Relaxed structures: Pnma SrTa2O6(101) on P63mc ZnS(10-10) [4H polytype]

1 cell of SrTa2O6(101) on 2 of ZnS(10-10), with [010] along [1-210]; the film is strained by +0.6% and −0.4% in the plane and +0.0% along its normal. The learned potential PET-MAD placed the film on the substrate, for up to three pairs of terminations. DFT then relaxed up to 6 Å on each side of the interface, with the rest of the substrate held and the rest of the film rigid, and the same atoms of each slab alone.

The interface (96 O, 48 S, 16 Sr, 32 Ta and 48 Zn atoms), relaxed in r2SCAN+rVV10:
240
Lattice="7.5918 0 0 0 12.425 0 0 0 53.76" pbc="T T F"
S 3.791 0.62 6.63
S 7.587 0.62 6.63
Zn -0.001 2.664 7.31
Zn 3.795 2.664 7.31
Zn 1.893 12.233 7.69
Zn 5.689 12.233 7.69
S 1.896 9.954 7.761
S 5.692 9.954 7.761
S 1.896 3.836 7.856
S 5.692 3.836 7.856
Zn 1.893 6.008 8.435
Zn 5.689 6.008 8.435
Zn 3.795 9.543 8.904
Zn 7.59 9.543 8.904
S 3.792 7.029 9.013
S 7.588 7.029 9.013
S 1.897 0.694 10.007
S 5.693 0.694 10.007
Zn 1.897 2.979 10.14
Zn 5.693 2.979 10.14
S 3.795 3.869 11.15
S 7.591 3.869 11.15
Zn 0 6.196 11.222
Zn 3.796 6.196 11.222
S 0 10.081 11.184
S 3.795 10.081 11.184
Zn 3.795 12.41 11.159
Zn 7.591 12.41 11.159
S 1.898 6.989 12.264
S 5.694 6.989 12.264
Zn 1.898 9.319 12.264
Zn 5.694 9.319 12.264
S 0 0.776 13.36
S 3.796 0.776 13.36
Zn 0 3.107 13.36
Zn 3.796 3.107 13.36
S 1.898 3.886 14.455
S 5.694 3.886 14.455
Zn 1.898 6.209 14.455
Zn 5.694 6.209 14.455
S 1.898 10.098 14.455
S 5.694 10.098 14.455
Zn 1.898 12.422 14.455
Zn 5.694 12.422 14.455
S 0 6.989 15.551
S 3.796 6.989 15.551
Zn 0 9.319 15.551
Zn 3.796 9.319 15.551
S 1.898 0.776 16.647
S 5.694 0.776 16.647
Zn 1.898 3.107 16.647
Zn 5.694 3.107 16.647
S 0 3.886 17.743
S 3.796 3.886 17.743
Zn 0 6.209 17.743
Zn 3.796 6.209 17.743
S 0 10.098 17.743
S 3.796 10.098 17.743
Zn 0 12.422 17.743
Zn 3.796 12.422 17.743
S 1.898 6.989 18.838
S 5.694 6.989 18.838
Zn 1.898 9.319 18.838
Zn 5.694 9.319 18.838
S 0 0.776 19.934
S 3.796 0.776 19.934
Zn 0 3.107 19.934
Zn 3.796 3.107 19.934
Zn 5.676 0.019 21.037
S 5.7 3.872 21.018
Zn 1.932 6.18 21.004
Zn 5.718 6.19 21.008
S 5.663 10.115 21.029
Zn 1.914 12.403 21.008
S 1.902 3.859 21.052
S 1.847 10.079 21.064
S 0.032 6.978 22.052
S 3.826 6.984 22.065
Zn 3.786 9.319 22.129
Zn 7.501 9.283 22.154
S 1.933 0.742 23.225
Zn 5.748 3.158 23.234
S 5.645 0.775 23.257
Zn 1.903 3.105 23.289
Zn 0.001 12.211 23.804
Zn 3.889 5.928 24.145
Zn 0.131 6.067 24.182
S 3.723 10.144 24.344
S 3.827 3.693 24.4
S 0.035 3.771 24.419
S 7.315 10.073 24.43
Zn 3.764 0.146 24.536
Zn 1.704 9.128 24.754
S 5.825 6.669 25.317
S 2.017 6.966 25.28
Zn 4.214 8.194 25.481
O 3.728 0.775 26.301
Sr 5.716 4.059 26.857
O 4.25 8.546 27.336
Sr 5.791 10.457 27.267
O 5.952 0.503 27.733
Ta 3.913 0.876 28.138
O 7.454 5.386 28.14
O 4.21 5.554 28.134
O 3.749 11.258 28.291
O 0.349 11.203 28.352
O 1.978 1.078 28.483
O 7.307 2.678 28.541
O 4.291 2.757 28.531
O 1.98 7.351 28.454
Ta 0.082 0.743 28.558
Ta 3.923 7.382 28.75
Ta 0.19 7.014 29.016
O 5.947 7.529 29.151
O 2.016 4.109 29.354
Ta 0.13 4.091 29.754
Ta 3.874 4.333 29.76
O 5.862 10.511 29.864
O 0.509 8.774 30.145
O 3.636 8.869 30.084
O 4.203 0.407 30.181
O 5.845 4.418 30.192
Ta 0.186 10.588 30.24
Ta 3.912 10.798 30.16
O 7.476 0.44 30.345
O 3.701 6.156 30.516
O 0.427 6.059 30.594
O 2.029 11.131 30.616
Sr 2.126 1.223 31.398
O 0.501 3.264 31.429
O 3.596 3.381 31.439
Sr 5.811 6.562 31.828
Sr 2.114 7.6 31.819
Sr 5.81 0.619 32.18
O 7.352 10.844 32.156
O 4.32 10.871 32.172
O 5.852 3.075 32.924
O 4.227 8.064 33.078
O 7.476 8.064 33.078
O 0.424 1.369 33.318
O 3.687 1.368 33.318
Ta 0.12 3.484 33.397
Ta 3.989 3.485 33.396
O 2.056 9.72 33.394
O 4.336 5.353 33.567
O 7.369 5.354 33.569
O 2.056 3.673 33.721
Ta 0.125 9.877 33.764
Ta 3.989 9.876 33.764
O 2.057 6.752 34.216
O 5.852 10.011 34.362
Ta 0.193 6.89 34.817
Ta 3.92 6.89 34.816
O 5.851 0.657 34.855
O 0.54 11.407 35.015
O 3.57 11.407 35.014
Ta 0.195 0.852 35.18
Ta 3.918 0.852 35.179
O 5.853 7.041 35.182
O 4.222 2.962 35.255
O 7.481 2.964 35.258
O 0.431 8.7 35.503
O 3.682 8.7 35.504
O 2.056 1.265 35.648
Sr 2.056 3.762 36.392
O 0.541 5.917 36.42
O 3.572 5.914 36.418
Sr 5.852 9.138 36.806
Sr 2.056 10.19 36.772
O 4.334 0.981 37.152
O 7.37 0.983 37.153
Sr 5.851 3.134 37.179
O 5.852 5.636 37.92
O 4.227 10.626 38.073
O 7.476 10.626 38.074
O 0.424 3.931 38.314
O 3.687 3.93 38.313
Ta 0.12 6.046 38.392
Ta 3.989 6.047 38.392
O 2.056 12.282 38.389
O 4.336 7.915 38.563
O 7.369 7.915 38.564
O 2.056 6.235 38.717
Ta 0.125 0.014 38.759
Ta 3.989 0.013 38.76
O 2.057 9.314 39.212
O 5.852 0.147 39.357
Ta 0.193 9.452 39.812
Ta 3.92 9.451 39.812
O 5.851 3.219 39.85
O 0.54 1.544 40.011
O 3.57 1.544 40.01
Ta 0.195 3.414 40.176
Ta 3.918 3.414 40.174
O 5.853 9.603 40.178
O 4.222 5.524 40.251
O 7.481 5.526 40.253
O 0.431 11.262 40.499
O 3.682 11.262 40.499
O 2.056 3.827 40.644
Sr 2.026 6.326 41.391
O 0.503 8.521 41.437
O 3.577 8.484 41.414
Sr 2.02 0.349 41.72
Sr 5.92 11.68 41.82
O 7.347 3.42 42.095
O 4.286 3.597 42.151
Sr 5.932 5.622 42.188
O 5.835 8.205 42.958
O 7.521 0.618 43.115
O 4.159 0.764 43.066
O 3.736 6.459 43.224
O 0.39 6.493 43.33
Ta 3.994 8.758 43.334
O 2.04 2.368 43.364
Ta 0.108 8.436 43.466
O 4.323 10.571 43.473
O 2.08 8.759 43.656
Ta 0.027 2.433 43.751
Ta 3.881 2.761 43.817
O 7.494 10.377 43.879
O 5.78 2.657 44.214
O 0.497 4.143 44.725
Ta 3.977 12.288 44.712
O 3.512 4.225 45.003
Ta 3.882 6.188 45.03
O 2.27 11.536 44.957
O 4.146 8.166 45.208
Ta 0.082 11.872 45.181
O 5.76 5.845 45.292
O 0.002 7.943 45.367
O 5.703 11.943 45.405
O 0.426 1.371 45.52
O 3.582 1.534 45.506
Ta 0.135 5.899 45.491
O 2.194 6.435 45.848
Sr 1.945 9.14 46.126
Sr 1.724 3.183 46.532
O 0.409 10.976 46.688
O 0.293 5.185 47.134

The strained slab of Pnma SrTa2O6(101) alone (96 O, 16 Sr and 32 Ta atoms), relaxed in r2SCAN+rVV10:
144
Lattice="7.5918 0 0 0 12.425 0 0 0 34.56" pbc="T T F"
O 4.082 1.69 6.921
O 4.21 8.335 7.381
Sr 5.531 3.73 7.531
Sr 5.739 10.192 7.919
O 5.988 0.437 8.219
Ta 3.944 0.981 8.568
O 7.384 5.345 8.57
O 4.227 5.512 8.555
O 1.915 7.348 8.657
O 3.795 11.363 8.702
O 1.972 1.033 8.782
Ta 3.888 7.438 8.89
O 0.353 11.138 8.859
Ta 0.093 0.688 9.032
O 7.304 2.649 9.075
O 6.054 7.746 9.14
O 4.31 2.739 9.326
Ta 0.188 7.016 9.363
O 1.995 4.195 9.845
O 3.686 8.923 10.197
Ta 0.102 4.117 10.254
Ta 3.836 4.443 10.321
O 5.871 10.507 10.396
O 0.524 8.727 10.602
Ta 3.913 10.867 10.606
O 4.197 0.383 10.73
O 5.838 4.492 10.713
Ta 0.199 10.545 10.732
O 7.532 0.411 10.835
O 0.375 6.102 11
O 3.726 6.254 10.956
O 2.045 11.08 11.111
Sr 2.136 1.24 11.897
O 0.5 3.276 11.915
O 3.546 3.45 11.965
Sr 5.822 6.57 12.337
Sr 2.122 7.608 12.266
O 4.311 10.793 12.631
Sr 5.83 0.575 12.676
O 7.365 10.823 12.65
O 5.855 3.06 13.418
O 4.23 8.049 13.572
O 7.479 8.049 13.572
O 0.427 1.355 13.812
O 3.69 1.353 13.811
Ta 0.123 3.469 13.891
Ta 3.993 3.471 13.89
O 2.059 9.706 13.887
O 4.339 5.338 14.061
O 7.373 5.339 14.062
O 2.06 3.659 14.215
Ta 0.129 9.862 14.258
Ta 3.992 9.861 14.258
O 2.06 6.737 14.71
O 5.855 9.996 14.855
O 5.855 0.643 15.349
Ta 0.196 6.875 15.31
Ta 3.923 6.875 15.31
O 0.544 11.392 15.509
O 3.573 11.392 15.508
Ta 0.198 0.838 15.674
Ta 3.921 0.838 15.672
O 4.226 2.947 15.749
O 5.856 7.027 15.676
O 7.485 2.949 15.751
O 0.434 8.685 15.997
O 3.686 8.685 15.998
O 2.059 1.25 16.142
Sr 2.059 3.748 16.886
O 0.544 5.902 16.914
O 3.576 5.899 16.912
Sr 5.856 9.123 17.3
Sr 2.06 10.175 17.265
O 4.338 0.967 17.646
O 7.373 0.968 17.646
Sr 5.854 3.119 17.673
O 5.855 5.622 18.413
O 4.23 10.611 18.567
O 7.479 10.611 18.567
O 0.427 3.916 18.808
O 3.69 3.915 18.807
Ta 0.123 6.031 18.886
Ta 3.993 6.032 18.886
O 2.059 12.268 18.883
O 4.339 7.9 19.057
O 7.373 7.901 19.058
O 2.06 6.22 19.211
Ta 0.129 -0.001 19.253
Ta 3.992 12.423 19.254
O 2.06 9.299 19.706
O 5.855 0.133 19.851
O 5.855 3.205 20.344
Ta 0.196 9.437 20.306
Ta 3.923 9.437 20.306
O 0.544 1.529 20.505
O 3.573 1.529 20.503
Ta 0.198 3.399 20.67
Ta 3.921 3.4 20.668
O 4.226 5.509 20.745
O 7.485 5.511 20.747
O 5.856 9.588 20.672
O 0.434 11.247 20.993
O 3.686 11.247 20.993
O 2.059 3.812 21.138
Sr 2.029 6.311 21.885
O 0.507 8.507 21.931
O 3.58 8.47 21.907
Sr 2.024 0.334 22.214
Sr 5.924 11.666 22.314
O 7.35 3.406 22.589
O 4.29 3.582 22.645
Sr 5.935 5.607 22.681
O 5.839 8.19 23.452
O 7.524 0.603 23.609
O 4.162 0.75 23.559
O 3.739 6.444 23.718
O 0.394 6.479 23.824
Ta 3.997 8.743 23.828
O 2.043 2.353 23.858
Ta 0.111 8.422 23.96
O 4.326 10.556 23.966
O 2.083 8.745 24.15
Ta 0.031 2.418 24.245
Ta 3.884 2.746 24.311
O 7.498 10.362 24.373
O 5.784 2.642 24.708
O 0.5 4.128 25.219
Ta 3.981 12.273 25.206
O 3.515 4.21 25.496
Ta 3.885 6.173 25.523
O 2.273 11.521 25.451
O 4.149 8.152 25.702
Ta 0.085 11.858 25.675
O 5.763 5.83 25.786
O 0.006 7.928 25.861
O 5.707 11.928 25.899
O 0.43 1.356 26.014
O 3.585 1.519 26
Ta 0.139 5.884 25.985
O 2.198 6.42 26.342
Sr 1.949 9.125 26.62
Sr 1.728 3.168 27.026
O 0.412 10.961 27.182
O 0.297 5.17 27.628
